Relaxed crystal structures

CoAl3O6 (R3), relaxed in r2SCAN:
{"group": "R3", "cell": {"a": 4.762, "c": 12.994}, "sites": [["Co", "3a", 0, 0, 0.348], ["Al", "3a", 0, 0, 0.1492], ["Al", "3a", 0, 0, 0.6535], ["Al", "3a", 0, 0, 0.8548], ["O", "9b", 0.3066, -0.0026, 0.2522], ["O", "9b", 0.6946, -0.0034, 0.7532]]}

CoAl3O6 (R32), no spin, relaxed in r2SCAN:
{"group": "R32", "cell": {"a": 4.753, "c": 26.03}, "sites": [["Co", "6c", 0, 0, 0.2017], ["Al", "6c", 0, 0, 0.051], ["Al", "6c", 0, 0, 0.3008], ["Al", "6c", 0, 0, 0.4499], ["O", "9d", 0.306, 0, 0], ["O", "9e", 0.3036, 0, 0.5], ["O", "18f", 0.6901, -0.0028, 0.2507]]}

CoAl3O6 (Pc), relaxed in r2SCAN:
{"group": "Pc", "cell": {"a": 6.998, "b": 4.762, "c": 5.126, "beta": 95.85}, "sites": [["Co", "2a", 0.654, 0.7511, 0.692], ["Al", "2a", 0.1509, 0.2489, 0.2067], ["Al", "2a", 0.8514, 0.7499, 0.2981], ["Al", "2a", 0.3532, 0.2495, 0.7991], ["O", "2a", 0.905, 0.5945, 0.654], ["O", "2a", 0.7548, 0.0541, 0.5019], ["O", "2a", 0.598, 0.6026, 0.3449], ["O", "2a", 0.4011, 0.0943, 0.1504], ["O", "2a", 0.2504, 0.5561, 0.0027], ["O", "2a", 0.0968, 0.0969, 0.8482]]}

CoAlO3 (P63/mmc), relaxed in r2SCAN:
{"group": "P6_3/mmc", "cell": {"a": 3.001, "c": 11.473}, "sites": [["Co", "2a", 0, 0, 0], ["Al", "2c", "1/3", "2/3", 0.25], ["O", "2b", 0, 0, 0.25], ["O", "4f", "1/3", "2/3", 0.0806]]}

CoAl3O6 (R32), relaxed in r2SCAN:
{"group": "R32", "cell": {"a": 4.762, "c": 25.989}, "sites": [["Co", "6c", 0, 0, 0.0482], ["Al", "6c", 0, 0, 0.1982], ["Al", "6c", 0, 0, 0.2989], ["Al", "6c", 0, 0, 0.4488], ["O", "9d", 0.3087, 0, 0], ["O", "9e", 0.306, 0, 0.5], ["O", "18f", 0.6938, -0.005, 0.25]]}

CoAl3O6 (R32), relaxed in HSE06:
{"group": "R32", "cell": {"a": 4.746, "c": 25.965}, "sites": [["Co", "6c", 0, 0, 0.2019], ["Al", "6c", 0, 0, 0.0511], ["Al", "6c", 0, 0, 0.301], ["Al", "6c", 0, 0, 0.4503], ["O", "9d", 0.3057, 0, 0], ["O", "9e", 0.3045, 0, 0.5], ["O", "18f", 0.6914, -0.0024, 0.2504]]}
